Relaxed structures: F-43m ZnS(110) on Pm-3m Ca3SnO(110)

3 cells of ZnS(110) on 2 of Ca3SnO(110), with [1-1-2] along [1-10]; the film is strained by +3.4% and +3.4% in the plane and −2.2% along its normal. The learned potential PET-MAD placed the film on the substrate, for up to three pairs of terminations. DFT then relaxed up to 6 Å on each side of the interface, with the rest of the substrate held and the rest of the film rigid, and the same atoms of each slab alone.

The interface (42 Ca, 14 O, 30 S, 14 Sn and 30 Zn atoms), relaxed in r2SCAN+rVV10:
130
Lattice="0 6.8006 0 -9.6175 0 0 0 0 56" pbc="T T F"
Ca -7.22 5.445 7.404
Ca -2.411 5.445 7.404
Ca -4.812 3.309 8.714
Ca -0.003 3.309 8.714
O -7.22 3.603 8.758
O -2.411 3.603 8.758
Sn -4.813 6.731 8.81
Sn -0.004 6.731 8.81
Ca -7.214 1.62 10.246
Ca -2.405 1.62 10.246
Ca -7.214 5.021 10.588
Ca -2.405 5.021 10.588
Ca -4.81 0.031 12.151
Ca -0.001 0.031 12.151
Sn -4.811 3.364 12.168
Sn -0.003 3.364 12.168
O -7.216 6.799 12.181
O -2.408 6.799 12.181
Ca -7.213 1.7 13.84
Ca -2.404 1.7 13.84
Ca -7.213 5.101 13.84
Ca -2.404 5.101 13.84
Sn -4.809 0 15.54
Sn 0 0 15.54
O -7.213 3.4 15.54
Ca -4.809 3.4 15.54
O -2.404 3.4 15.54
Ca 0 3.4 15.54
Ca -7.213 1.7 17.24
Ca -2.404 1.7 17.24
Ca -7.213 5.101 17.24
Ca -2.404 5.101 17.24
O -7.213 0 18.94
Ca -4.809 0 18.94
O -2.404 0 18.94
Ca 0 0 18.94
Sn -4.809 3.4 18.94
Sn 0 3.4 18.94
Ca -7.213 1.7 20.64
Ca -2.404 1.7 20.64
Ca -7.213 5.101 20.64
Ca -2.404 5.101 20.64
Sn -4.809 0 22.34
Sn 0 0 22.34
O -7.213 3.4 22.34
Ca -4.809 3.4 22.34
O -2.404 3.4 22.34
Ca 0 3.4 22.34
Ca -7.213 1.7 24.041
Ca -2.404 1.7 24.041
Ca -7.213 5.101 24.041
Ca -2.404 5.101 24.041
O -7.225 0.014 25.697
Ca -4.806 0.015 25.709
Ca -0.005 0.007 25.73
Sn -4.797 3.366 25.714
Sn -0.022 3.431 25.727
O -2.395 0.004 25.774
Ca -7.189 5.068 27.342
Ca -2.37 1.755 27.426
Ca -7.254 1.713 27.469
Ca -2.461 5.047 27.514
O -7.228 3.508 28.906
Sn -4.873 6.56 28.991
Ca -9.597 3.381 29.133
O -2.445 3.372 29.113
Sn -9.413 0.101 29.241
Ca -4.886 3.088 29.166
Zn -2.34 0.205 29.933
Ca -7.157 4.831 30.8
Ca -2.412 4.139 31.32
Zn -5.096 0.247 31.599
Zn -8.597 1.536 31.572
S -6.114 2.313 31.756
S -9.401 3.823 31.891
S -2.898 6.701 32.115
S -6.217 5.51 33.501
S -9.322 0.725 33.687
Zn -5.369 3.249 33.742
Zn -8.623 5.274 33.716
S -3.021 3.133 33.779
Zn -2.038 1.016 33.903
Zn -8.548 1.976 35.524
S -6.201 2.018 35.544
Zn -5.397 6.585 35.502
S -9.407 4.193 35.585
Zn -2.17 4.33 35.563
S -3.014 6.527 35.601
S -9.403 0.867 37.407
Zn -2.164 0.902 37.407
S -2.991 3.134 37.407
Zn -5.37 3.169 37.407
Zn -8.576 5.436 37.407
S -6.197 5.401 37.407
Zn -8.576 2.036 39.265
S -6.197 2 39.265
S -9.403 4.267 39.265
Zn -2.164 4.302 39.265
S -2.991 6.534 39.265
Zn -5.37 6.569 39.265
S -9.403 0.867 41.123
Zn -2.164 0.902 41.123
S -2.991 3.134 41.123
Zn -5.37 3.169 41.123
Zn -8.576 5.436 41.123
S -6.197 5.401 41.123
Zn -8.576 2.036 42.98
S -6.197 2 42.981
S -9.403 4.267 42.981
Zn -2.164 4.302 42.98
S -2.991 6.534 42.981
Zn -5.37 6.569 42.98
Zn -2.157 0.911 44.812
Zn -5.363 3.178 44.812
Zn -8.569 5.445 44.812
S -9.392 0.881 44.852
S -2.98 3.148 44.852
S -6.186 5.415 44.852
S -6.194 2.006 46.695
S -9.4 4.273 46.695
S -2.988 6.54 46.695
Zn -8.571 2.046 46.763
Zn -2.159 4.313 46.763
Zn -5.365 6.58 46.763
Zn -1.94 1.225 48.097
Zn -5.146 3.492 48.097
Zn -8.352 5.759 48.097
S -9.367 0.923 48.625
S -2.955 3.189 48.625
S -6.161 5.456 48.625

The strained slab of F-43m ZnS(110) alone (30 S and 30 Zn atoms), relaxed in r2SCAN+rVV10:
60
Lattice="0 6.8006 0 -9.6175 0 0 0 0 30.24" pbc="T T F"
S -6.17 2.067 6.689
S -9.374 4.332 6.689
S -2.963 6.6 6.689
Zn -5.155 0.102 7.218
Zn -8.361 2.367 7.216
Zn -1.948 4.635 7.218
Zn -2.168 0.922 8.55
Zn -8.579 5.456 8.55
S -9.408 0.882 8.619
S -2.997 3.148 8.62
Zn -5.374 3.188 8.55
S -6.203 5.415 8.62
S -6.195 2.024 10.464
Zn -8.577 2.054 10.499
S -9.4 4.291 10.463
Zn -2.165 4.321 10.5
Zn -5.371 6.588 10.5
S -2.989 6.558 10.464
S -9.412 0.875 12.333
Zn -2.173 0.911 12.333
S -3 3.142 12.333
Zn -5.379 3.178 12.333
Zn -8.585 5.444 12.333
S -6.206 5.409 12.333
Zn -8.585 2.044 14.191
S -6.206 2.009 14.191
S -9.412 4.276 14.191
Zn -2.173 4.311 14.191
S -3 6.543 14.191
Zn -5.379 6.578 14.191
S -9.412 0.875 16.049
Zn -2.173 0.911 16.049
S -3 3.142 16.049
Zn -5.379 3.178 16.049
Zn -8.585 5.444 16.049
S -6.206 5.409 16.049
Zn -8.585 2.044 17.906
S -6.206 2.009 17.906
S -9.412 4.276 17.906
Zn -2.173 4.311 17.906
S -3 6.543 17.906
Zn -5.379 6.578 17.906
Zn -2.166 0.92 19.738
Zn -5.372 3.187 19.738
Zn -8.578 5.453 19.738
S -9.401 0.89 19.777
S -2.989 3.157 19.777
S -6.195 5.424 19.777
S -6.203 2.015 21.621
S -9.409 4.282 21.621
S -2.997 6.549 21.621
Zn -8.58 2.055 21.689
Zn -2.168 4.321 21.689
Zn -5.374 6.588 21.689
Zn -1.949 1.234 23.023
Zn -5.155 3.501 23.023
Zn -8.361 5.768 23.023
S -9.376 0.931 23.551
S -2.964 3.198 23.551
S -6.17 5.465 23.551
